Relaxed surfaces of MgAl2Ge2 (P-3m1)

Miller indices refer to the conventional cell with roughly a = 4.1 Å, c = 6.8 Å. A slab's termination, or an adsorbate's site, needn't be the most stable one. Unless it was free, the lattice is the bulk crystal's, which may come from another functional.

A (10-10) slab (16 Al, 16 Ge and 8 Mg atoms), relaxed in r2SCAN:
40
Lattice="7.9092 0 0 3.6703 7.006 0 0 0 28.503" pbc="T T F"
Mg 0.106 0.064 7.763
Ge 8.281 2.59 8.171
Ge 6.137 6.134 8.171
Al 4.486 0.429 8.569
Al 2.462 3.775 8.569
Al 7.674 4.643 9.44
Ge 4.505 2.726 9.458
Ge 9.999 6.05 9.464
Al 2.077 1.257 9.613
Mg 6.913 1.771 10.669
Mg 4.777 5.302 10.669
Al 3.613 2.186 11.831
Ge 7.209 4.362 11.92
Al 9.41 5.693 11.9
Ge 1.363 0.824 11.984
Ge 5.439 0.909 13.009
Ge 3.329 4.396 13.009
Al 8.984 3.04 13.114
Al 6.861 6.547 13.114
Mg 5.797 3.507 14.201
Mg 11.572 7.002 14.302
Al 4.715 0.463 15.389
Al 2.599 3.962 15.389
Ge 8.26 2.594 15.494
Ge 6.131 6.113 15.494
Ge 4.427 2.679 16.519
Al 7.959 4.816 16.603
Ge 10.16 6.147 16.583
Al 2.177 1.317 16.672
Mg 6.786 1.732 17.834
Mg 4.683 5.207 17.834
Al 3.713 2.246 18.89
Ge 1.285 0.777 19.045
Ge 7.37 4.459 19.039
Al 9.695 5.866 19.063
Al 9.213 3.074 19.934
Al 6.998 6.734 19.934
Ge 5.418 0.913 20.332
Ge 3.323 4.375 20.332
Mg 5.684 3.439 20.74
